Relaxed structures from a DFT study of MoO(OH)Br2 adsorbed on Si-terminated Mo3Si(110)

They can include metastable forms and reference structures, such as a clean host or a free molecule. Learned potentials proposed many of the starting structures, and made any amorphous part.

A slab (Br2HMo49O2Si24), relaxed in rev-vdW-DF2 with the first 32 atoms held:
78
Lattice="11.9807 0 0 -3.9936 11.2955 0 0 0 22.5" pbc="T T F"
Si 5.99 0 6
Si 9.984 1.412 6
Si 1.997 2.824 6
Si 5.99 4.236 6
Si -1.997 5.648 6
Si 1.997 7.06 6
Si 5.99 8.472 6
Si -1.997 9.884 6
Mo 0.499 0.706 6.865
Mo 3.494 0.706 6.865
Mo -0.499 3.53 6.865
Mo 8.486 3.53 6.865
Mo 4.493 6.354 6.865
Mo 7.488 6.354 6.865
Mo 0.499 9.178 6.865
Mo 3.494 9.178 6.865
Mo 7.987 0.706 7.729
Mo 5.99 2.118 7.729
Mo 3.994 3.53 7.729
Mo 1.997 4.942 7.729
Mo 0 6.354 7.729
Mo -1.997 7.766 7.729
Mo 7.987 9.178 7.729
Mo 5.99 10.589 7.729
Mo 1.498 2.118 8.594
Mo 10.483 2.118 8.594
Mo 6.489 4.942 8.594
Mo 9.485 4.942 8.594
Mo 2.496 7.766 8.594
Mo 5.491 7.766 8.594
Mo -1.498 10.589 8.594
Mo 1.498 10.589 8.594
Si 11.976 0.01 9.434
Si 3.98 1.393 9.432
Si 7.995 2.822 9.444
Si -0.006 4.222 9.435
Si 3.989 5.653 9.445
Si 0.012 8.477 9.445
Si 3.985 9.869 9.447
Si 7.979 7.036 9.452
Mo 9.407 0.629 10.32
Mo 6.561 0.781 10.326
Mo 5.435 3.434 10.293
Mo 2.543 3.625 10.327
Mo 1.442 6.268 10.318
Mo -1.473 6.429 10.327
Mo -2.536 9.109 10.283
Mo 6.55 9.23 10.354
Mo 5.968 6.323 11.118
Mo 1.995 0.71 11.156
Mo 0.012 2.122 11.158
Mo 9.99 3.525 11.166
Mo 7.996 4.902 11.15
Mo 3.988 7.753 11.172
Mo 1.996 9.185 11.168
Mo -0.004 10.583 11.165
Mo 4.411 2.013 12.038
Mo 7.558 10.691 12.043
Mo 0.422 4.878 12.096
Mo 8.39 7.673 12.093
Mo -0.508 7.815 12.095
Mo 4.46 10.518 12.135
Mo 7.584 2.188 12.182
Mo 3.524 5.075 12.166
Si 5.848 4.089 12.637
Si 6.04 0.075 12.698
Si 9.961 1.334 12.689
Si 2.048 2.913 12.695
Si 1.896 7.02 12.689
Si -2.073 9.804 12.691
Si -1.976 5.701 12.793
Si 5.968 8.544 12.772
Mo 7.26 5.669 13.755
O 7.059 7.697 13.824
O 9.329 5.505 14.422
H 9.438 4.611 14.827
Br 4.775 5.755 14.776
Br 7.563 3.163 14.856

A slab (Br2HMo49O2Si24), relaxed in rev-vdW-DF2 with the first 32 atoms held:
78
Lattice="11.9807 0 0 -3.9936 11.2955 0 0 0 22.5" pbc="T T F"
Si 5.99 0 6
Si 9.984 1.412 6
Si 1.997 2.824 6
Si 5.99 4.236 6
Si -1.997 5.648 6
Si 1.997 7.06 6
Si 5.99 8.472 6
Si -1.997 9.884 6
Mo 0.499 0.706 6.865
Mo 3.494 0.706 6.865
Mo -0.499 3.53 6.865
Mo 8.486 3.53 6.865
Mo 4.493 6.354 6.865
Mo 7.488 6.354 6.865
Mo 0.499 9.178 6.865
Mo 3.494 9.178 6.865
Mo 7.987 0.706 7.729
Mo 5.99 2.118 7.729
Mo 3.994 3.53 7.729
Mo 1.997 4.942 7.729
Mo 0 6.354 7.729
Mo -1.997 7.766 7.729
Mo 7.987 9.178 7.729
Mo 5.99 10.589 7.729
Mo 1.498 2.118 8.594
Mo 10.483 2.118 8.594
Mo 6.489 4.942 8.594
Mo 9.485 4.942 8.594
Mo 2.496 7.766 8.594
Mo 5.491 7.766 8.594
Mo -1.498 10.589 8.594
Mo 1.498 10.589 8.594
Si 0.015 0.005 9.438
Si 3.976 1.395 9.448
Si 7.977 2.837 9.425
Si -0.012 4.221 9.397
Si 3.99 9.876 9.415
Si 3.997 5.64 9.471
Si 7.991 7.035 9.452
Si -0.008 8.467 9.454
Mo 9.422 0.602 10.315
Mo 6.549 0.79 10.32
Mo 5.416 3.46 10.315
Mo 2.52 3.611 10.334
Mo 1.47 6.305 10.275
Mo -2.53 9.076 10.328
Mo 6.559 9.254 10.321
Mo -1.43 6.414 10.368
Mo 9.943 3.472 11.083
Mo 4.023 7.796 11.14
Mo 1.992 0.705 11.19
Mo -0.011 2.087 11.156
Mo 7.978 4.92 11.186
Mo 5.994 6.354 11.175
Mo 2.018 9.215 11.15
Mo -0.005 10.578 11.173
Mo 0.396 4.803 11.984
Mo 4.408 2.046 12.083
Mo 7.523 2.178 12.117
Mo 8.441 7.671 12.124
Mo 4.454 10.534 12.112
Mo 7.529 10.634 12.119
Mo 3.494 5.032 12.237
Mo -0.386 7.889 12.207
Si 2.043 7.088 12.63
Si 6.023 0.079 12.691
Si 9.932 1.352 12.685
Si 5.909 4.152 12.682
Si 6.04 8.526 12.7
Si -2.058 9.801 12.703
Si 2.007 2.863 12.817
Si 9.96 5.668 12.758
O -0.869 4.92 13.799
Mo 1.115 5.422 14.207
O 1.532 3.186 14.528
H 0.674 2.751 14.715
Br -0.011 7.641 14.931
Br 3.597 5.471 14.954

A slab (Br2HMo49O2Si24), relaxed in rev-vdW-DF2 with the first 32 atoms held:
78
Lattice="11.9807 0 0 -3.9936 11.2955 0 0 0 22.5" pbc="T T F"
Si 5.99 0 6
Si 9.984 1.412 6
Si 1.997 2.824 6
Si 5.99 4.236 6
Si -1.997 5.648 6
Si 1.997 7.06 6
Si 5.99 8.472 6
Si -1.997 9.884 6
Mo 0.499 0.706 6.865
Mo 3.494 0.706 6.865
Mo -0.499 3.53 6.865
Mo 8.486 3.53 6.865
Mo 4.493 6.354 6.865
Mo 7.488 6.354 6.865
Mo 0.499 9.178 6.865
Mo 3.494 9.178 6.865
Mo 7.987 0.706 7.729
Mo 5.99 2.118 7.729
Mo 3.994 3.53 7.729
Mo 1.997 4.942 7.729
Mo 0 6.354 7.729
Mo -1.997 7.766 7.729
Mo 7.987 9.178 7.729
Mo 5.99 10.589 7.729
Mo 1.498 2.118 8.594
Mo 10.483 2.118 8.594
Mo 6.489 4.942 8.594
Mo 9.485 4.942 8.594
Mo 2.496 7.766 8.594
Mo 5.491 7.766 8.594
Mo -1.498 10.589 8.594
Mo 1.498 10.589 8.594
Si 3.996 1.415 9.441
Si 7.992 2.832 9.442
Si 0.007 4.203 9.447
Si 4.002 5.639 9.441
Si 7.981 7.052 9.433
Si -0.002 8.487 9.427
Si 3.991 9.887 9.436
Si -0.004 0.02 9.456
Mo 6.535 0.809 10.308
Mo 5.416 3.431 10.344
Mo 2.549 3.572 10.348
Mo 1.436 6.282 10.296
Mo -1.45 6.449 10.302
Mo -2.578 9.14 10.348
Mo 6.551 9.253 10.306
Mo 9.476 0.611 10.363
Mo 2.012 0.676 11.088
Mo 9.998 3.56 11.127
Mo 3.995 7.769 11.144
Mo 2.005 9.17 11.146
Mo 0.04 10.593 11.11
Mo 7.97 4.938 11.152
Mo 5.993 6.351 11.16
Mo 0.026 2.135 11.254
Mo 7.506 2.211 12.105
Mo 0.423 4.954 12.071
Mo 3.557 5.053 12.073
Mo 8.421 7.693 12.073
Mo -0.473 7.837 12.09
Mo 4.469 10.514 12.121
Mo 4.315 1.95 12.257
Mo 7.606 10.636 12.307
Si 6.066 0.048 12.655
Si 5.899 4.144 12.711
Si -1.981 5.714 12.679
Si 1.942 7.019 12.676
Si 6.03 8.518 12.687
Si 9.773 1.372 12.783
Si -1.954 9.797 12.775
Si 2.055 3.172 12.894
O 11.476 1.326 13.181
Mo 1.524 0.8 13.62
O 1.419 2.871 14.536
Br 3.842 0.939 14.797
Br 7.919 10.527 15.082
H 2.078 3.002 15.249

A slab (Br2HMo49O2Si24), relaxed in rev-vdW-DF2 with the first 32 atoms held:
78
Lattice="11.9807 0 0 -3.9936 11.2955 0 0 0 22.5" pbc="T T F"
Si 5.99 0 6
Si 9.984 1.412 6
Si 1.997 2.824 6
Si 5.99 4.236 6
Si -1.997 5.648 6
Si 1.997 7.06 6
Si 5.99 8.472 6
Si -1.997 9.884 6
Mo 0.499 0.706 6.865
Mo 3.494 0.706 6.865
Mo -0.499 3.53 6.865
Mo 8.486 3.53 6.865
Mo 4.493 6.354 6.865
Mo 7.488 6.354 6.865
Mo 0.499 9.178 6.865
Mo 3.494 9.178 6.865
Mo 7.987 0.706 7.729
Mo 5.99 2.118 7.729
Mo 3.994 3.53 7.729
Mo 1.997 4.942 7.729
Mo 0 6.354 7.729
Mo -1.997 7.766 7.729
Mo 7.987 9.178 7.729
Mo 5.99 10.589 7.729
Mo 1.498 2.118 8.594
Mo 10.483 2.118 8.594
Mo 6.489 4.942 8.594
Mo 9.485 4.942 8.594
Mo 2.496 7.766 8.594
Mo 5.491 7.766 8.594
Mo -1.498 10.589 8.594
Mo 1.498 10.589 8.594
Si 0.006 0.016 9.434
Si 3.974 1.399 9.434
Si 7.995 2.833 9.435
Si 3.99 5.649 9.449
Si 7.982 7.048 9.434
Si 0.014 8.481 9.436
Si 3.984 9.868 9.433
Si -0.001 4.226 9.454
Mo 9.429 0.619 10.321
Mo 6.561 0.779 10.311
Mo 5.418 3.462 10.287
Mo 1.465 6.273 10.315
Mo -1.433 6.429 10.293
Mo -2.563 9.098 10.311
Mo 6.548 9.262 10.322
Mo 2.524 3.618 10.357
Mo 5.998 6.363 11.14
Mo 1.991 0.688 11.16
Mo 0.012 2.113 11.188
Mo 9.975 3.522 11.161
Mo 7.975 4.935 11.153
Mo 3.992 7.768 11.164
Mo 2 9.175 11.171
Mo 0.004 10.58 11.152
Mo 4.459 2.022 12.02
Mo 7.531 2.17 12.113
Mo 8.435 7.715 12.111
Mo -0.475 7.839 12.066
Mo 4.452 10.522 12.109
Mo 7.524 10.642 12.113
Mo 0.427 4.791 12.184
Mo 3.534 5.085 12.218
Si -1.994 5.742 12.65
Si 6.044 0.06 12.682
Si 9.937 1.344 12.699
Si 5.962 4.128 12.652
Si 1.903 7.015 12.704
Si 6.025 8.522 12.698
Si -2.051 9.811 12.684
Si 2.07 2.738 12.804
O -0.089 4.594 14.278
Mo 1.942 4.88 14.357
O 2.063 2.96 14.5
H -0.335 3.664 14.47
Br 4.431 5.311 14.854
Br 1.448 7.118 15.492

A slab (Br2HMo49O2Si24), relaxed in rev-vdW-DF2 with the first 32 atoms held:
78
Lattice="11.9807 0 0 -3.9936 11.2955 0 0 0 22.5" pbc="T T F"
Si 5.99 0 6
Si 9.984 1.412 6
Si 1.997 2.824 6
Si 5.99 4.236 6
Si -1.997 5.648 6
Si 1.997 7.06 6
Si 5.99 8.472 6
Si -1.997 9.884 6
Mo 0.499 0.706 6.865
Mo 3.494 0.706 6.865
Mo -0.499 3.53 6.865
Mo 8.486 3.53 6.865
Mo 4.493 6.354 6.865
Mo 7.488 6.354 6.865
Mo 0.499 9.178 6.865
Mo 3.494 9.178 6.865
Mo 7.987 0.706 7.729
Mo 5.99 2.118 7.729
Mo 3.994 3.53 7.729
Mo 1.997 4.942 7.729
Mo 0 6.354 7.729
Mo -1.997 7.766 7.729
Mo 7.987 9.178 7.729
Mo 5.99 10.589 7.729
Mo 1.498 2.118 8.594
Mo 10.483 2.118 8.594
Mo 6.489 4.942 8.594
Mo 9.485 4.942 8.594
Mo 2.496 7.766 8.594
Mo 5.491 7.766 8.594
Mo -1.498 10.589 8.594
Mo 1.498 10.589 8.594
Si 0.008 0.011 9.44
Si 3.991 1.388 9.444
Si 7.992 2.821 9.441
Si -0.008 4.237 9.442
Si 3.996 5.66 9.43
Si 7.978 7.048 9.435
Si 3.997 9.883 9.432
Si 0.008 8.484 9.46
Mo 9.424 0.613 10.323
Mo 6.548 0.748 10.346
Mo 5.432 3.445 10.305
Mo 2.549 3.615 10.295
Mo -1.441 6.445 10.303
Mo -2.532 9.075 10.314
Mo 6.529 9.275 10.313
Mo 1.423 6.325 10.35
Mo 2.006 0.723 11.146
Mo 4.013 7.773 11.127
Mo 2.037 9.174 11.142
Mo -0.009 2.116 11.154
Mo 9.983 3.529 11.162
Mo 7.994 4.947 11.153
Mo 5.994 6.344 11.151
Mo -0.004 10.569 11.185
Mo 4.443 2.083 12.091
Mo 7.542 2.205 12.066
Mo 0.45 4.891 12.08
Mo 3.554 4.988 12.066
Mo 8.444 7.699 12.092
Mo 7.505 10.665 12.097
Mo 4.4 10.447 12.209
Mo -0.394 7.945 12.263
Si 9.915 1.341 12.692
Si 2.03 2.898 12.672
Si 5.955 4.173 12.681
Si -1.932 5.734 12.682
Si 6.049 8.51 12.679
Si -2.119 9.881 12.661
Si 5.982 0.129 12.754
Si 2.051 6.9 12.835
Mo 1.393 9.244 13.882
O 2.4 7.645 14.299
O -0.266 8.152 14.352
H -0.961 8.64 14.842
Br 3.887 10.148 14.805
Br 0.179 10.915 15.385
